Relaxed structures: Fm-3m SrCl2(111) on R-3m Ba3P2O8(0001)

4 cells of SrCl2(111) on 3 of Ba3P2O8(0001), with [1-10] along [10-10]; the film is strained by −1.9% and −1.9% in the plane and +2.7% along its normal. The learned potential PET-MAD placed the film on the substrate, for up to three pairs of terminations. DFT then relaxed up to 6 Å on each side of the interface, with the rest of the substrate held and the rest of the film rigid, and the same atoms of each slab alone.

The interface (27 Ba, 40 Cl, 72 O, 18 P and 20 Sr atoms), relaxed in r2SCAN+rVV10:
177
Lattice="0 9.6562 0 -8.3626 -4.8281 0 0 0 53.76" pbc="T T F"
Ba -5.574 -0.001 6.537
Ba -8.362 4.827 6.537
Ba -2.787 4.827 6.537
O -6.828 -2.487 6.97
O -2.795 0.162 6.964
O -7.106 2.331 6.972
O -4.04 2.342 6.97
O -1.531 2.331 6.972
O -5.583 4.99 6.964
O -0.008 4.99 6.964
O -4.319 7.159 6.972
O -1.253 7.17 6.97
P -5.577 -3.219 7.507
P -2.789 1.609 7.507
P -0.002 6.437 7.507
Ba -2.787 -1.606 9.008
O -2.79 1.602 9.05
Ba -5.574 3.222 9.008
Ba 0.001 3.222 9.008
O -5.578 6.43 9.05
O -0.003 6.43 9.05
O -5.574 -0.002 9.062
O -2.787 4.827 9.062
O 0.001 9.655 9.062
P -5.575 0 10.602
P 0 0 10.602
P -2.787 4.828 10.602
O -6.835 -0.727 11.123
O -4.315 -0.727 11.123
O -1.26 -0.727 11.123
O -5.575 1.455 11.123
O 0 1.455 11.123
O -7.103 4.101 11.123
O -4.047 4.101 11.123
O -1.528 4.101 11.123
O -2.788 6.283 11.123
Ba -5.575 -3.219 11.664
Ba -2.788 1.609 11.664
Ba 0 6.438 11.664
Ba -2.788 -1.609 13.389
Ba -5.575 3.219 13.389
Ba 0 3.219 13.389
O -7.103 -4.101 13.929
O -5.575 -1.455 13.929
O -6.835 0.727 13.929
O -4.315 0.727 13.929
O -1.26 0.727 13.929
O -2.788 3.373 13.929
O -4.047 5.556 13.929
O -1.528 5.556 13.929
O 0 8.201 13.929
P -5.575 0 14.46
P 0 0 14.46
P -2.788 4.828 14.46
Ba -5.575 -3.219 16.01
O -2.788 -1.609 16.026
O -5.575 0 15.994
O 0 0 15.994
Ba -2.788 1.609 16.01
O -5.575 3.219 16.026
O 0 3.219 16.026
O -2.788 4.828 15.994
Ba 0 6.438 16.01
P -2.788 -1.609 17.561
P -5.575 3.219 17.561
P 0 3.219 17.561
O -7.103 -2.337 18.091
O -4.047 -2.337 18.091
O -2.788 -0.155 18.091
O -6.835 2.491 18.091
O -4.315 2.491 18.091
O -1.26 2.491 18.091
O -5.575 4.673 18.091
O 0 4.673 18.091
O -1.528 7.319 18.091
Ba -5.575 0 18.631
Ba 0 0 18.631
Ba -2.788 4.828 18.631
Ba -5.575 -3.219 20.357
Ba -2.788 1.609 20.357
Ba 0 6.438 20.357
O -8.361 -3.068 20.896
O -7.097 -0.88 20.895
O -4.052 -0.88 20.895
O -1.525 -0.881 20.895
O -5.575 1.762 20.896
O -4.312 3.95 20.896
O -1.262 3.948 20.897
O -6.84 3.95 20.894
O -2.788 6.587 20.892
P -8.36 -1.609 21.412
P -5.576 3.221 21.411
P -2.789 8.045 21.41
O -5.572 -3.216 22.998
O -8.358 -1.609 22.953
Ba -5.572 0.007 23.018
Ba -0.008 -0.002 23.018
O -2.787 1.606 23.001
O -5.578 3.223 22.953
Ba -2.782 4.826 23.018
O -0.003 6.438 22.996
O -2.789 8.042 22.951
P -5.575 -3.218 24.539
P -2.787 1.61 24.546
P 0 6.438 24.539
O -6.835 -3.933 25.08
O -5.565 -1.769 25.084
O -7.097 0.9 25.075
O -4.048 0.891 25.082
O -1.534 0.879 25.083
O -2.78 3.062 25.077
O -4.326 5.705 25.084
O -1.246 5.697 25.079
O -0.017 7.888 25.077
Ba -8.353 -1.612 25.465
Ba -5.576 3.23 25.463
Ba -2.794 8.042 25.462
Cl -7.026 -0.779 28.474
Cl -2.774 1.655 28.504
Cl -6.908 4.01 28.475
Cl -2.752 6.545 28.48
Sr -5.563 -3.178 29.513
Sr -1.341 -0.728 29.623
Sr -5.552 1.599 29.629
Sr -1.428 4.084 29.626
Cl -8.325 -3.167 30.643
Cl -4.171 -0.788 30.642
Cl -4.189 4.081 30.645
Cl -8.349 1.652 30.667
Cl -5.562 -3.176 32.63
Cl -1.381 -0.754 32.639
Cl -5.554 1.648 32.641
Cl -1.386 4.061 32.64
Sr -8.349 -3.176 33.687
Sr -4.168 -0.763 33.687
Sr -8.349 1.652 33.687
Sr -4.168 4.066 33.687
Cl -6.956 -0.763 34.743
Cl -2.774 1.651 34.743
Cl -6.956 4.065 34.743
Cl -2.774 6.479 34.743
Cl -8.349 -3.177 36.756
Cl -4.168 -0.763 36.756
Cl -8.349 1.651 36.756
Cl -4.168 4.065 36.756
Sr -6.955 -0.762 37.813
Sr -2.774 1.652 37.813
Sr -6.955 4.066 37.813
Sr -2.774 6.48 37.813
Cl -5.562 -3.177 38.87
Cl -1.381 -0.763 38.87
Cl -5.562 1.651 38.87
Cl -1.381 4.065 38.87
Cl -6.955 -0.763 40.883
Cl -2.774 1.651 40.883
Cl -6.955 4.065 40.883
Cl -2.774 6.479 40.883
Sr -5.561 -3.176 41.94
Sr -1.38 -0.762 41.94
Sr -5.561 1.652 41.94
Sr -1.38 4.066 41.94
Cl -8.351 -3.178 42.991
Cl -4.17 -0.764 42.991
Cl -8.351 1.65 42.991
Cl -4.17 4.064 42.991
Cl -5.553 -3.173 44.987
Cl -1.372 -0.759 44.987
Cl -5.553 1.655 44.987
Cl -1.372 4.069 44.987
Sr -8.342 -3.175 46.041
Sr -4.161 -0.761 46.041
Sr -8.342 1.653 46.041
Sr -4.161 4.067 46.041
Cl -6.945 -0.756 47.203
Cl -2.764 1.658 47.203
Cl -6.945 4.072 47.203
Cl -2.764 6.486 47.203

The strained slab of Fm-3m SrCl2(111) alone (40 Cl and 20 Sr atoms), relaxed in r2SCAN+rVV10:
60
Lattice="0 9.6562 0 -8.3626 -4.8281 0 0 0 32" pbc="T T F"
Cl -6.953 -0.762 6.612
Cl -2.772 1.652 6.612
Cl -6.953 4.066 6.612
Cl -2.772 6.48 6.612
Sr -5.561 -3.176 7.771
Sr -1.379 -0.762 7.771
Sr -5.561 1.652 7.771
Sr -1.379 4.066 7.771
Cl -8.348 -3.176 8.824
Cl -4.167 -0.762 8.824
Cl -8.348 1.652 8.824
Cl -4.167 4.066 8.824
Cl -5.561 -3.176 10.821
Cl -1.379 -0.762 10.821
Cl -5.561 1.652 10.821
Cl -1.379 4.066 10.821
Sr -8.348 -3.176 11.872
Sr -4.167 -0.762 11.872
Sr -8.348 1.652 11.872
Sr -4.167 4.066 11.872
Cl -6.955 -0.762 12.929
Cl -2.773 1.652 12.929
Cl -6.955 4.066 12.929
Cl -2.773 6.48 12.929
Cl -8.348 -3.176 14.942
Cl -4.167 -0.762 14.942
Cl -8.348 1.652 14.942
Cl -4.167 4.066 14.942
Sr -6.954 -0.762 15.999
Sr -2.773 1.652 15.999
Sr -6.954 4.066 15.999
Sr -2.773 6.48 15.999
Cl -5.561 -3.176 17.055
Cl -1.379 -0.762 17.055
Cl -5.561 1.652 17.055
Cl -1.379 4.066 17.055
Cl -6.954 -0.762 19.069
Cl -2.773 1.652 19.069
Cl -6.954 4.066 19.069
Cl -2.773 6.48 19.069
Sr -5.56 -3.176 20.125
Sr -1.379 -0.762 20.125
Sr -5.56 1.652 20.125
Sr -1.379 4.066 20.125
Cl -8.35 -3.177 21.177
Cl -4.169 -0.763 21.177
Cl -8.35 1.651 21.177
Cl -4.169 4.065 21.177
Cl -5.552 -3.172 23.173
Cl -1.371 -0.758 23.173
Cl -5.552 1.656 23.173
Cl -1.371 4.07 23.173
Sr -8.341 -3.174 24.227
Sr -4.16 -0.76 24.227
Sr -8.341 1.654 24.227
Sr -4.16 4.068 24.227
Cl -6.944 -0.755 25.388
Cl -2.762 1.659 25.388
Cl -6.944 4.073 25.388
Cl -2.762 6.487 25.388
